Relaxed structures: P6222 TaGe2(0001) on P63mc KSnAs(10-10)

5 cells of TaGe2(0001) on 2 of KSnAs(10-10), with [1-100] along [1-210]; the film is strained by +2.6% and −3.9% in the plane and +0.5% along its normal. The learned potential PET-MAD placed the film on the substrate, for up to three pairs of terminations. DFT then relaxed up to 6 Å on each side of the interface, with the rest of the substrate held and the rest of the film rigid, and the same atoms of each slab alone.

The interface (28 As, 60 Ge, 28 K, 28 Sn and 30 Ta atoms), relaxed in r2SCAN+rVV10:
174
Lattice="-8.2393 0 0 -4.1196 -12.6898 0 0 0 50.4" pbc="T T F"
K -8.251 -12.076 6.82
K -4.132 -12.076 6.82
Sn -6.214 -2.427 6.778
Sn -2.094 -2.427 6.778
As -8.272 -4.079 7.122
As -4.153 -4.079 7.122
K -10.321 -6.601 7.956
K -6.202 -6.601 7.956
As -10.309 -10.099 8.193
As -6.189 -10.099 8.193
Sn -8.249 -9.055 9.522
Sn -4.13 -9.055 9.522
Sn -8.229 -2.709 9.515
Sn -4.109 -2.709 9.515
K -10.297 -12.527 10.496
K -6.178 -12.527 10.496
As -6.171 -4.07 10.692
As -2.051 -4.07 10.692
As -8.239 -10.422 11.877
As -4.12 -10.422 11.877
K -8.239 -6.34 11.877
K -4.12 -6.34 11.877
Sn -10.299 -9.102 13.067
Sn -6.179 -9.102 13.067
Sn -6.179 -2.757 13.067
Sn -2.06 -2.757 13.067
K -8.239 -12.685 14.256
K -4.12 -12.685 14.256
As -8.239 -4.078 14.256
As -4.12 -4.078 14.256
As -10.299 -10.422 15.445
As -6.179 -10.422 15.445
K -6.179 -6.34 15.445
K -2.06 -6.34 15.445
Sn -8.239 -9.102 16.634
Sn -4.12 -9.102 16.634
Sn -8.239 -2.757 16.634
Sn -4.12 -2.757 16.634
K -10.299 -12.685 17.824
K -6.179 -12.685 17.824
As -6.179 -4.078 17.824
As -2.06 -4.078 17.824
As -8.239 -10.422 19.013
As -4.12 -10.422 19.013
K -8.239 -6.34 19.013
K -4.12 -6.34 19.013
Sn -10.299 -9.102 20.202
Sn -6.179 -9.102 20.202
Sn -6.179 -2.757 20.202
Sn -2.06 -2.757 20.202
K -8.239 -12.685 21.391
K -4.12 -12.685 21.391
As -8.239 -4.078 21.391
As -4.12 -4.078 21.391
As -10.299 -10.422 22.581
As -6.179 -10.422 22.581
K -6.179 -6.34 22.581
K -2.06 -6.34 22.581
Sn -8.239 -9.102 23.77
Sn -4.12 -9.102 23.77
Sn -8.239 -2.757 23.77
Sn -4.12 -2.757 23.77
K -10.299 -12.685 24.959
K -6.179 -12.685 24.959
As -6.179 -4.078 24.959
As -2.06 -4.078 24.959
As -8.213 -10.474 26.075
K -4.106 -6.359 26.098
K -8.224 -6.158 26.157
As -4.077 -10.347 26.275
Sn -6.26 -9.072 27.285
Sn -10.124 -8.989 27.266
Sn -6.289 -2.65 27.285
Sn -1.898 -2.625 27.32
K -4.182 -0.138 28.309
As -4.104 -3.797 28.389
K -8.132 -0.082 28.502
As -8.198 -3.67 28.906
K -6.197 -6.159 29.217
K -1.981 -6.075 29.205
Sn -8.243 -9.202 29.743
Sn -3.902 -8.954 29.983
As -6.229 -11.893 30.401
As -10.244 -12.124 30.764
Ge -4.434 -3.47 30.809
Ge -5.964 -1.763 31.831
Ge -5.445 -7.97 32.019
Ge -10.697 -7.974 32.067
Ge -2.428 -2.89 32.088
Ge -9.413 -5.636 32.195
Ge -6.606 -5.41 32.242
Ge -0.945 -0.612 32.168
Ta -4 -10.797 32.296
Ge -9.341 -10.569 32.285
Ge -6.668 -10.492 32.298
Ta -8.118 -3.15 32.314
Ta -8.061 -8.163 32.422
Ta -3.925 -5.657 32.372
Ta -3.741 -0.362 32.367
Ge -11.418 -12.059 34.404
Ge -4.574 -9.335 34.418
Ge -4.629 -4.177 34.368
Ge -3.241 -1.879 34.437
Ge -8.751 -11.918 34.511
Ta -5.976 -11.95 34.451
Ta -10.087 -9.376 34.488
Ta -5.986 -6.894 34.49
Ge -3.265 -6.921 34.52
Ge -8.738 -6.774 34.502
Ge -7.316 -4.346 34.499
Ta -1.846 -4.292 34.474
Ge -8.672 -1.767 34.505
Ge -7.355 -9.399 34.601
Ta -5.954 -1.785 34.554
Ge -4.556 -11.964 36.717
Ge -3.259 -9.384 36.741
Ge -3.266 -4.3 36.718
Ta -10.089 -11.946 36.808
Ge -7.347 -11.922 36.759
Ge -8.72 -9.43 36.779
Ta -5.955 -9.408 36.816
Ge -4.597 -6.884 36.766
Ta -10.107 -6.842 36.807
Ge -7.372 -6.822 36.769
Ge -8.707 -4.354 36.762
Ta -5.966 -4.326 36.803
Ge -7.351 -1.76 36.779
Ge -4.564 -1.819 36.77
Ta -1.849 -1.795 36.788
Ge -9.388 -10.677 39.032
Ge -6.674 -10.668 39.03
Ta -3.909 -10.67 39.029
Ge -10.794 -8.131 39.03
Ta -8.029 -8.132 39.029
Ge -5.269 -8.139 39.032
Ge -9.388 -5.601 39.032
Ge -6.674 -5.593 39.03
Ta -3.909 -5.594 39.029
Ta -8.029 -3.056 39.029
Ge -5.269 -3.063 39.032
Ge -2.554 -3.055 39.03
Ge -6.674 -0.517 39.03
Ta -3.909 -0.518 39.029
Ge -1.149 -0.525 39.032
Ta -5.968 -11.938 41.225
Ta -10.088 -9.4 41.225
Ta -5.968 -6.862 41.225
Ta -1.849 -4.324 41.225
Ta -5.968 -1.786 41.225
Ge -11.493 -11.967 41.286
Ge -8.68 -11.912 41.285
Ge -7.373 -9.429 41.286
Ge -4.561 -9.374 41.285
Ge -3.253 -6.891 41.286
Ge -8.68 -6.837 41.285
Ge -7.373 -4.353 41.286
Ge -4.561 -4.299 41.285
Ge -8.68 -1.761 41.285
Ge -3.254 -1.815 41.286
Ta -10.084 -11.932 43.422
Ta -5.964 -9.395 43.422
Ta -10.084 -6.857 43.422
Ta -5.964 -4.319 43.422
Ta -1.845 -1.781 43.422
Ge -7.277 -11.963 43.649
Ge -4.662 -11.895 43.645
Ge -8.781 -9.357 43.645
Ge -3.157 -9.425 43.649
Ge -7.277 -6.888 43.649
Ge -4.662 -6.819 43.645
Ge -8.781 -4.281 43.645
Ge -3.157 -4.349 43.649
Ge -7.277 -1.812 43.649
Ge -4.662 -1.743 43.645

The strained slab of P6222 TaGe2(0001) alone (60 Ge and 30 Ta atoms), relaxed in r2SCAN+rVV10:
90
Lattice="-8.2393 0 0 -4.1196 -12.6898 0 0 0 25.6" pbc="T T F"
Ge -6.369 -6.363 6.698
Ge -9.644 -4.867 6.796
Ge -6.113 -1.265 6.984
Ge -2.663 -2.783 7.122
Ge -4.912 -8.221 7.221
Ge -0.941 -0.294 7.209
Ge -6.701 -10.648 7.294
Ge -10.486 -7.936 7.335
Ge -5.666 -3.881 7.269
Ge -9.56 -10.986 7.351
Ta -3.892 -10.592 7.575
Ta -7.909 -8.254 7.581
Ta -3.782 -5.628 7.617
Ta -8.033 -2.931 7.575
Ta -3.734 -0.39 7.642
Ge -11.358 -12.008 9.608
Ta -5.871 -6.855 9.584
Ge -8.639 -6.718 9.55
Ge -7.259 -4.351 9.615
Ta -1.786 -4.291 9.592
Ge -3.146 -1.858 9.642
Ge -8.661 -1.635 9.65
Ta -5.919 -11.907 9.659
Ge -8.671 -11.847 9.722
Ge -7.247 -9.456 9.695
Ta -10.004 -9.377 9.694
Ge -4.508 -9.321 9.703
Ge -3.098 -6.944 9.692
Ge -4.531 -4.213 9.664
Ta -5.885 -1.746 9.684
Ge -4.492 -11.929 11.92
Ge -8.614 -9.379 11.944
Ge -3.156 -9.344 11.949
Ge -4.503 -6.853 11.924
Ge -7.278 -6.808 11.864
Ge -8.626 -4.317 11.894
Ge -3.147 -4.268 11.914
Ge -4.494 -1.786 11.935
Ge -7.284 -1.724 11.924
Ta -10.02 -11.895 11.997
Ge -7.279 -11.886 11.95
Ta -5.886 -9.365 11.988
Ta -9.988 -6.833 11.978
Ta -5.895 -4.285 11.977
Ta -1.772 -1.757 11.986
Ge -9.307 -10.641 14.206
Ge -6.593 -10.633 14.205
Ta -3.828 -10.634 14.204
Ge -10.713 -8.095 14.205
Ta -7.948 -8.096 14.204
Ge -5.188 -8.103 14.206
Ge -9.307 -5.565 14.206
Ge -6.593 -5.557 14.205
Ta -3.828 -5.558 14.204
Ta -7.948 -3.02 14.204
Ge -5.188 -3.027 14.206
Ge -2.473 -3.019 14.205
Ge -6.593 -0.481 14.205
Ta -3.828 -0.482 14.204
Ge -1.068 -0.489 14.206
Ta -5.887 -11.902 16.4
Ta -10.007 -9.365 16.4
Ta -5.887 -6.827 16.4
Ta -1.768 -4.289 16.4
Ta -5.887 -1.751 16.4
Ge -11.412 -11.931 16.46
Ge -8.599 -11.877 16.459
Ge -7.292 -9.393 16.46
Ge -4.48 -9.339 16.459
Ge -3.172 -6.855 16.46
Ge -8.599 -6.801 16.459
Ge -7.292 -4.317 16.46
Ge -4.48 -4.263 16.459
Ge -3.172 -1.779 16.46
Ge -8.599 -1.725 16.459
Ta -10.003 -11.897 18.596
Ta -5.883 -9.359 18.596
Ta -10.003 -6.821 18.596
Ta -5.883 -4.283 18.596
Ta -1.764 -1.745 18.596
Ge -7.196 -11.928 18.824
Ge -4.581 -11.86 18.82
Ge -3.076 -9.39 18.824
Ge -8.7 -9.322 18.82
Ge -7.196 -6.852 18.824
Ge -4.581 -6.784 18.82
Ge -3.076 -4.314 18.824
Ge -8.7 -4.246 18.82
Ge -7.196 -1.776 18.824
Ge -4.581 -1.708 18.82
